Relaxed crystal structures

Cu2MgS2 (P-3m1), relaxed in r2SCAN:
{"group": "P-3m1", "cell": {"a": 3.767, "c": 6.264}, "sites": [["Mg", "1a", 0, 0, 0], ["S", "2d", "1/3", "2/3", 0.2323], ["Cu", "2d", "1/3", "2/3", 0.6078]]}

Cu2Be3S4 (P-4m2), relaxed in r2SCAN:
{"group": "P-4m2", "cell": {"a": 3.551, "c": 10.269}, "sites": [["Cu", "1a", 0, 0, 0], ["Cu", "1b", 0.5, 0.5, 0], ["S", "2g", 0, 0.5, 0.1534], ["Be", "2e", 0, 0, 0.2697], ["S", "2g", 0, 0.5, 0.6158], ["Be", "1c", 0.5, 0.5, 0.5]]}

Cu2Mg2S3 (R-3m), relaxed in r2SCAN:
{"group": "R-3m", "cell": {"a": 3.735, "c": 27.832}, "sites": [["S", "3a", 0, 0, 0], ["Mg", "6c", 0, 0, 0.3868], ["S", "6c", 0, 0, 0.2272], ["Cu", "6c", 0, 0, 0.1423]]}

Cu2Be3S4 (C2), relaxed in r2SCAN:
{"group": "C2", "cell": {"a": 5.118, "b": 4.881, "c": 10.634, "beta": 95.51}, "sites": [["Cu", "4c", 0.2127, 0, 0.4607], ["Be", "2a", 0, 0.9168, 0], ["Be", "4c", 0.0469, 0.4187, 0.2261], ["S", "4c", 0.1783, 0.1607, 0.6617], ["S", "4c", 0.2274, 0.6668, 0.887]]}

Cu2Mg3S4 (R-3m), relaxed in PBEsol:
{"group": "R-3m", "cell": {"a": 3.707, "c": 36.603}, "sites": [["Mg", "3a", 0, 0, 0], ["S", "6c", 0, 0, 0.2927], ["Mg", "6c", 0, 0, 0.4145], ["S", "6c", 0, 0, 0.1215], ["Cu", "6c", 0, 0, 0.1857]]}

LuCu5S4 (Pm), relaxed in r2SCAN:
{"group": "Pm", "cell": {"a": 6.573, "b": 3.854, "c": 6.607, "beta": 93.83}, "sites": [["Lu", "1a", 0, 0, 0], ["S", "1a", 0.3098, 0, 0.2853], ["S", "1b", 0.8239, 0.5, 0.222], ["S", "1a", 0.6656, 0, 0.7408], ["S", "1b", 0.1725, 0.5, 0.7865], ["Cu", "1a", 0.3176, 0, 0.6473], ["Cu", "1b", 0.8263, 0.5, 0.6779], ["Cu", "1a", 0.7751, 0, 0.4166], ["Cu", "1b", 0.1173, 0.5, 0.4344], ["Cu", "1b", 0.4897, 0.5, 0.292]]}

Cu5AlS4 (P-42m), relaxed in r2SCAN:
{"group": "P-42m", "cell": {"a": 5.357, "c": 5.518}, "sites": [["Al", "1a", 0, 0, 0], ["Cu", "1d", 0.5, 0.5, 0], ["Cu", "1c", 0, 0, 0.5], ["Cu", "1b", 0.5, 0.5, 0.5], ["Cu", "2f", 0.5, 0, 0.5], ["S", "4n", 0.2467, 0.2467, 0.237]]}

Cu4Mg5S7 (P-3m1), relaxed in r2SCAN:
{"group": "P-3m1", "cell": {"a": 3.728, "c": 21.538}, "sites": [["Mg", "1a", 0, 0, 0], ["S", "2d", "1/3", "2/3", 0.0691], ["Mg", "2d", "2/3", "1/3", 0.1381], ["S", "2c", 0, 0, 0.2061], ["Cu", "2d", "1/3", "2/3", 0.253], ["Cu", "2c", 0, 0, 0.3159], ["S", "2d", "1/3", "2/3", 0.3629], ["Mg", "2d", "2/3", "1/3", 0.4309], ["S", "1b", 0, 0, 0.5]]}
